Relaxed structures: C2/m TaSb2(001) on Pnma NiGe(011)

4 cells of TaSb2(001) on 2 of NiGe(011), with [110] along [100]; the film is strained by −0.8% and −4.3% in the plane and +1.9% along its normal. The learned potential PET-MAD placed the film on the substrate, for up to three pairs of terminations. DFT then relaxed up to 6 Å on each side of the interface, with the rest of the substrate held and the rest of the film rigid, and the same atoms of each slab alone.

The strained slab of C2/m TaSb2(001) alone (32 Sb and 16 Ta atoms), relaxed in r2SCAN+rVV10:
48
Lattice="5.3152 0 0 0 13.4327 0 0 0 25.6" pbc="T T F"
Sb 5.11 2.583 6.449
Sb 3.781 5.941 6.449
Sb 2.452 9.299 6.449
Sb 1.123 12.658 6.449
Ta 3.824 0.16 6.569
Ta 2.495 3.518 6.569
Ta 1.167 6.876 6.569
Ta 5.153 10.234 6.569
Sb 2.369 1.535 8.509
Sb 1.04 4.893 8.509
Sb 5.026 8.252 8.509
Sb 3.698 11.61 8.509
Ta 5.03 0.619 8.949
Ta 3.702 3.977 8.949
Ta 2.373 7.335 8.949
Ta 1.044 10.694 8.949
Sb 5.191 2.613 11.004
Sb 3.862 5.971 11.004
Sb 2.533 9.329 11.004
Sb 1.205 12.688 11.004
Sb 3.716 0.132 11.547
Sb 2.388 3.49 11.547
Sb 1.059 6.848 11.547
Sb 5.045 10.206 11.547
Ta 3.859 2.119 13.54
Ta 2.53 5.478 13.54
Ta 1.202 8.836 13.54
Ta 5.188 12.194 13.54
Sb 1.216 1.157 14.132
Sb 5.203 4.515 14.132
Sb 3.874 7.873 14.132
Sb 2.545 11.232 14.132
Sb 3.884 0.195 15.773
Sb 2.555 3.554 15.773
Sb 1.226 6.912 15.773
Sb 5.213 10.27 15.773
Ta 5.221 2.613 16.322
Ta 3.892 5.972 16.322
Ta 2.563 9.33 16.322
Ta 1.234 12.688 16.322
Sb 1.476 1.296 18.315
Sb 0.147 4.655 18.315
Sb 4.134 8.013 18.315
Sb 2.805 11.371 18.315
Sb 4.159 2.201 19.07
Sb 2.831 5.559 19.07
Sb 1.502 8.918 19.07
Sb 0.173 12.276 19.07

The interface (32 Ge, 32 Ni, 32 Sb and 16 Ta atoms), relaxed in r2SCAN+rVV10:
112
Lattice="5.3152 0 0 0 13.4327 0 0 0 40.32" pbc="T T F"
Ge 0.947 3.306 7.204
Ge 1.712 6.663 7.203
Ge 0.947 10.022 7.204
Ge 1.712 13.38 7.203
Ni 2.632 1.951 8.052
Ni 0.027 5.309 8.05
Ni 2.632 8.667 8.052
Ni 0.027 12.026 8.05
Ni 0.077 1.305 8.267
Ni 2.583 4.663 8.267
Ni 0.077 8.021 8.267
Ni 2.583 11.38 8.267
Ge 4.309 3.295 8.974
Ge 3.667 6.652 8.972
Ge 4.309 10.011 8.974
Ge 3.667 13.368 8.972
Ge 1.609 1.514 10.08
Ge 1.048 4.875 10.08
Ge 1.609 8.231 10.08
Ge 1.048 11.591 10.08
Ni 5.257 0.111 10.845
Ni 2.716 3.469 10.844
Ni 5.257 6.827 10.845
Ni 2.716 10.185 10.844
Ni 0.016 2.932 11.172
Ni 2.644 6.29 11.174
Ni 0.016 9.649 11.172
Ni 2.644 13.007 11.174
Ge 3.684 1.528 11.999
Ge 4.29 4.886 12
Ge 3.684 8.245 11.999
Ge 4.29 11.603 12
Ge 1.648 3.214 12.973
Ge 1.004 6.531 12.998
Ge 1.623 9.855 12.979
Ge 0.991 13.257 12.969
Ni 2.656 11.832 13.72
Ni 5.288 1.806 13.795
Ni 2.694 5.164 13.855
Ni 5.281 8.489 13.853
Ni 2.588 1.26 14.073
Ni 0.05 4.58 14.115
Ni 2.642 7.889 14.123
Ni 0.004 11.297 14.123
Ge 3.703 3.196 14.946
Ge 4.171 13.269 14.881
Ge 3.649 9.869 14.974
Ge 4.322 6.518 15.053
Ge 1.024 1.478 15.934
Ge 1.673 11.545 15.887
Ge 1.675 4.773 16.027
Ge 1.042 8.113 15.98
Ni 5.308 10.138 16.657
Ni 5.26 3.4 16.762
Ni 2.745 6.744 16.83
Ni 5.283 12.889 16.815
Ni 2.673 0.075 16.908
Ni 2.68 2.801 16.992
Ni 2.571 9.575 17.076
Ni 0.068 6.212 17.153
Ge 3.685 11.497 17.781
Ge 4.443 1.474 17.99
Ge 4.046 4.729 18.321
Ge 3.762 8.141 18.53
Sb 0.843 9.517 19.043
Sb 1.016 12.857 19
Sb 1.618 6.112 19.125
Sb 2.273 2.412 19.431
Ta 4.926 1.317 20.867
Ta 3.336 4.659 20.93
Ta 2.233 8.019 21.01
Ta 0.899 11.365 21.195
Sb 0.699 3.795 21.605
Sb 4.832 7.065 21.586
Sb 3.553 10.447 21.564
Sb 2.282 0.344 21.729
Sb 3.503 2.773 23.174
Sb 2.193 6.107 23.208
Sb 4.891 12.857 23.23
Sb 0.912 9.413 23.251
Ta 0.848 1.846 23.779
Ta 4.834 5.195 23.804
Ta 3.561 8.521 23.793
Ta 2.245 11.847 23.827
Sb 2.362 0.451 25.799
Sb 1.033 3.809 25.799
Sb 5.019 7.167 25.799
Sb 3.691 10.526 25.799
Sb 4.873 1.328 26.342
Sb 3.545 4.686 26.342
Sb 2.216 8.044 26.342
Sb 0.887 11.402 26.342
Ta 5.03 3.326 28.328
Ta 3.701 6.684 28.328
Ta 2.372 10.042 28.328
Ta 1.043 13.4 28.328
Sb 2.391 2.397 28.881
Sb 1.062 5.755 28.881
Sb 5.049 9.113 28.881
Sb 3.72 12.471 28.881
Sb 5.026 1.396 30.603
Sb 3.697 4.754 30.603
Sb 2.368 8.112 30.603
Sb 1.039 11.47 30.603
Ta 2.406 0.47 31.051
Ta 1.077 3.828 31.051
Ta 5.064 7.186 31.051
Ta 3.735 10.544 31.051
Sb 2.084 2.282 33.124
Sb 0.755 5.641 33.124
Sb 4.742 8.999 33.124
Sb 3.413 12.357 33.124

The strained slab of C2/m TaSb2(001) alone (32 Sb and 16 Ta atoms), relaxed in r2SCAN+rVV10:
48
Lattice="5.3152 0 0 0 13.4327 0 0 0 28" pbc="T T F"
Sb 3.258 6.433 7.015
Sb 0.603 13.151 7.015
Sb 3.185 2.506 7.087
Sb 0.526 9.224 7.088
Ta 4.806 1.313 8.987
Ta 3.553 4.503 8.979
Ta 2.148 8.03 8.986
Ta 0.895 11.221 8.979
Sb 2.235 0.31 9.458
Sb 0.893 3.674 9.491
Sb 4.893 7.027 9.457
Sb 3.551 10.39 9.491
Sb 2.221 6.031 11.113
Sb 4.878 12.747 11.114
Sb 3.551 2.674 11.196
Sb 0.893 9.39 11.196
Ta 0.892 1.75 11.66
Ta 4.866 5.098 11.678
Ta 3.55 8.466 11.66
Ta 2.209 11.814 11.678
Sb 2.366 0.375 13.681
Sb 1.037 3.733 13.681
Sb 5.024 7.091 13.681
Sb 3.695 10.45 13.681
Sb 4.878 1.252 14.224
Sb 3.549 4.61 14.224
Sb 2.22 7.968 14.224
Sb 0.891 11.326 14.224
Ta 5.034 3.25 16.21
Ta 3.705 6.608 16.21
Ta 2.377 9.966 16.21
Ta 1.048 13.324 16.21
Sb 2.396 2.321 16.763
Sb 1.067 5.679 16.763
Sb 5.053 9.037 16.763
Sb 3.724 12.395 16.763
Sb 5.03 1.32 18.485
Sb 3.701 4.678 18.485
Sb 2.373 8.036 18.485
Sb 1.044 11.394 18.485
Ta 2.41 0.394 18.933
Ta 1.082 3.752 18.933
Ta 5.068 7.11 18.933
Ta 3.739 10.468 18.933
Sb 2.089 2.206 21.006
Sb 0.76 5.565 21.006
Sb 4.746 8.923 21.006
Sb 3.417 12.281 21.006
